Relaxed crystal structures

AgBiHf2O6 (R3), relaxed in r2SCAN:
{"group": "R3", "cell": {"a": 5.714, "c": 14.314}, "sites": [["Bi", "3a", 0, 0, 0], ["Ag", "3a", 0, 0, 0.4729], ["Hf", "3a", 0, 0, 0.2215], ["Hf", "3a", 0, 0, 0.7143], ["O", "9b", 0.4175, 0.004, 0.9604], ["O", "9b", 0.9763, 0.563, 0.451]]}

AgBiHf2O6 (Pmn21), relaxed in r2SCAN:
{"group": "Pmn2_1", "cell": {"a": 8.111, "b": 5.792, "c": 5.57}, "sites": [["Bi", "2a", 0, 0.801, 0.98], ["Ag", "2a", 0, 0.2615, 0.4865], ["Hf", "4b", 0.2523, 0.7405, 0.4794], ["O", "2a", 0, 0.2312, 0.0542], ["O", "2a", 0, 0.709, 0.3697], ["O", "4b", 0.2203, 0.0462, 0.6806], ["O", "4b", 0.1929, 0.5624, 0.7953]]}

RbBiHf2O6 (Pmc21), relaxed in r2SCAN:
{"group": "Pmc2_1", "cell": {"a": 8.28, "b": 5.861, "c": 5.952}, "sites": [["Bi", "2a", 0, 0.8139, 0.065], ["Rb", "2b", 0.5, 0.7598, -0.0241], ["Hf", "4c", 0.256, 0.2665, -0.0182], ["O", "2a", 0, 0.7876, 0.4378], ["O", "2b", 0.5, 0.7518, 0.4735], ["O", "4c", 0.2303, 0.5067, 0.2164], ["O", "4c", 0.2242, 0.0122, 0.6969]]}

LaLu2BiO6 (Pmn21), relaxed in r2SCAN:
{"group": "Pmn2_1", "cell": {"a": 8.323, "b": 6.101, "c": 5.743}, "sites": [["La", "2a", 0, 0.1921, 0], ["Lu", "4b", 0.2468, 0.265, 0.4851], ["Bi", "2a", 0, 0.7316, 0.4756], ["O", "2a", 0, 0.2737, 0.6031], ["O", "2a", 0, 0.8095, 0.8499], ["O", "4b", 0.1811, 0.9423, 0.2987], ["O", "4b", 0.1974, 0.4281, 0.156]]}

LaLu2BiO6 (P21/m), relaxed in r2SCAN:
{"group": "P2_1/m", "cell": {"a": 5.741, "b": 8.359, "c": 6.065, "beta": 91.06}, "sites": [["Bi", "2e", 0.9869, 0.25, 0.0308], ["La", "2e", 0.5093, 0.25, 0.5472], ["Lu", "2b", 0.5, 0, 0], ["Lu", "2c", 0, 0, 0.5], ["O", "2e", 0.1152, 0.25, 0.4571], ["O", "2e", 0.3631, 0.25, 0.9521], ["O", "4f", 0.6729, 0.0503, 0.3172], ["O", "4f", 0.8146, 0.0722, 0.8102]]}

LiBiHf2O6 (Pmc21), relaxed in r2SCAN:
{"group": "Pmc2_1", "cell": {"a": 8.01, "b": 5.5, "c": 5.744}, "sites": [["Bi", "2a", 0, 0.7291, 0.065], ["Li", "2b", 0.5, 0.7139, 1.124], ["Hf", "4c", 0.2652, 0.2388, 0.0161], ["O", "2a", 0, 0.8488, 0.4716], ["O", "2b", 0.5, 0.6315, 0.5033], ["O", "4c", 0.1866, 0.4587, 0.2883], ["O", "4c", 0.2945, 0.0764, 0.6878]]}

NaBiHf2O6 (C2/m), relaxed in r2SCAN:
{"group": "C2/m", "cell": {"a": 8.104, "b": 7.933, "c": 8.169, "beta": 90.57}, "sites": [["Na", "4i", 0.238, 0, 0.4902], ["Bi", "4i", 0.2658, 0, 0.0158], ["Hf", "8j", 0.0092, 0.2505, 0.2598], ["O", "4g", 0, 0.3191, 0], ["O", "4h", 0, 0.1993, 0.5], ["O", "4i", 0.0253, 0, 0.8108], ["O", "4i", 0.4278, 0, 0.7098], ["O", "8j", 0.2405, 0.3081, 0.7712]]}

NaBiHf2O6 (Pc), relaxed in r2SCAN:
{"group": "Pc", "cell": {"a": 8.119, "b": 5.704, "c": 5.786, "beta": 91.4}, "sites": [["Bi", "2a", 0.97, 0.7365, 0.81], ["Na", "2a", 0.4523, 0.7475, 0.7869], ["Hf", "2a", 0.7166, 0.2432, 0.7326], ["Hf", "2a", 0.2445, 0.2437, 0.7516], ["O", "2a", -0.0166, 0.8233, 0.1903], ["O", "2a", 0.483, 0.6592, 0.2182], ["O", "2a", 0.7943, 0.4853, -0.0172], ["O", "2a", 0.7062, 0.0494, 0.4237], ["O", "2a", 0.1855, 0.5359, 0.9498], ["O", "2a", 0.2736, 0.968, 0.5228]]}
